Relaxed structures: Al0.125Ga0.875As0.875P0.125/Al0.5Ga0.5P on GaP(001)

Each layer is strained to the substrate's lattice, and an alloy is one quasirandom cell.

Bulk Al0.125Ga0.875As0.875P0.125, strained in its (001) plane (2 Al, 14 As, 14 Ga and 2 P atoms), relaxed in r2SCAN+rVV10:
32
Lattice="7.6863 0 0 0 7.6863 0 0 0 11.5856" pbc="T T T"
Ga 3.853 0.042 0.681
Al 7.679 0.003 0.715
Ga 3.846 3.802 0.686
Ga 7.685 3.843 0.721
As 1.928 0.007 2.163
As 5.76 0.005 2.165
As 1.931 3.837 2.159
As 5.756 3.837 2.162
Ga 1.924 1.929 3.632
Ga 5.763 1.922 3.623
Ga 1.93 5.757 3.622
Ga 5.756 5.764 3.614
As 3.85 1.932 5.083
As 7.68 1.93 5.081
As 3.85 5.754 5.081
As 7.679 5.755 5.079
Ga 7.684 0.004 6.525
Ga 3.844 7.684 6.516
Ga 3.886 3.845 6.556
Ga 7.641 3.837 6.565
As 1.927 0.014 7.976
As 5.758 0.007 7.977
As 1.928 3.83 7.972
P 5.756 3.834 7.975
Ga 5.721 1.966 9.412
Ga 5.761 5.718 9.371
Ga 1.923 5.761 9.406
Al 1.968 1.926 9.454
As 7.678 1.926 10.846
As 3.851 5.759 10.849
As 7.675 5.762 10.846
P 3.854 1.929 10.854

A superlattice of the two layers (15 Al, 22 As, 33 Ga and 26 P atoms), relaxed in r2SCAN:
96
Lattice="7.6863 0 0 0 7.6863 0 0 0 33.7798" pbc="T T T"
Ga 3.839 0 0.72
Ga 3.845 3.842 0.708
Ga 7.685 3.846 0.708
Al 0.004 7.685 0.709
As 1.921 3.846 2.166
As 5.765 3.844 2.166
As 1.915 7.682 2.188
As 5.771 7.684 2.167
Ga 1.922 1.933 3.632
Ga 5.763 1.921 3.618
Ga 1.919 5.752 3.641
Ga 5.766 5.765 3.623
As 3.85 1.933 5.081
As 7.678 1.932 5.082
As 3.852 5.752 5.083
As 7.676 5.753 5.099
Ga 7.684 0.008 6.53
Ga 3.844 7.685 6.515
Ga 3.886 3.843 6.558
Ga 7.64 3.833 6.572
As 1.929 0.016 7.978
As 5.756 0.009 7.978
As 1.929 3.828 7.976
P 5.754 3.831 7.978
Ga 5.721 1.965 9.413
Ga 5.761 5.718 9.369
Ga 1.921 5.762 9.407
Al 1.967 1.926 9.457
As 7.677 1.927 10.846
As 3.852 5.758 10.847
As 7.673 5.761 10.846
P 3.854 1.93 10.851
Ga 3.858 0.043 12.259
Al 7.674 0.003 12.296
Ga 3.846 3.801 12.268
Ga 7.684 3.844 12.309
As 1.929 0.009 13.728
As 1.934 3.835 13.744
As 5.753 3.837 13.749
As 5.759 0.007 13.752
Ga 1.923 1.92 15.207
Ga 5.763 1.924 15.213
Ga 1.936 5.768 15.188
Ga 5.752 5.763 15.198
As 0.003 5.773 16.639
As 0.001 1.914 16.663
As 3.842 1.923 16.668
As 3.841 5.765 16.664
Ga 3.842 3.846 18.125
Ga 0.001 3.851 18.108
Al 0.002 7.68 18.122
Ga 3.845 7.685 18.124
P 1.919 3.845 19.483
P 5.768 3.844 19.479
P 1.922 7.685 19.488
P 5.766 7.685 19.486
Al 1.922 1.924 20.849
Al 1.922 5.762 20.85
Ga 5.763 5.761 20.848
Al 5.765 1.924 20.85
P 0 1.922 22.216
P 3.844 1.923 22.215
P -0.001 5.765 22.215
P 3.844 5.765 22.216
Al 3.845 0 23.583
Al 0 3.845 23.579
Ga 3.846 3.846 23.583
Al 7.685 7.685 23.583
P 5.765 0 24.947
P 1.923 3.843 24.944
P 5.766 3.843 24.945
P 1.923 7.685 24.946
Al 1.922 1.922 26.31
Ga 5.762 1.924 26.311
Ga 1.924 5.761 26.31
Ga 5.763 5.762 26.309
P 3.843 1.922 27.673
P 7.685 1.923 27.672
P -0.001 5.765 27.67
P 3.844 5.764 27.672
Ga 3.847 3.845 29.033
Ga 7.684 3.846 29.033
Ga 3.847 7.685 29.032
Al 7.684 7.685 29.034
P 1.922 -0.001 30.396
P 1.924 3.843 30.396
P 5.763 3.843 30.401
P 5.765 7.685 30.4
Al 1.922 1.922 31.758
Al 5.764 1.92 31.765
Al 1.924 5.763 31.758
Ga 5.759 5.763 31.765
P 0.002 1.921 33.125
P 3.841 1.92 33.128
P 0.002 5.766 33.122
P 3.84 5.766 33.13
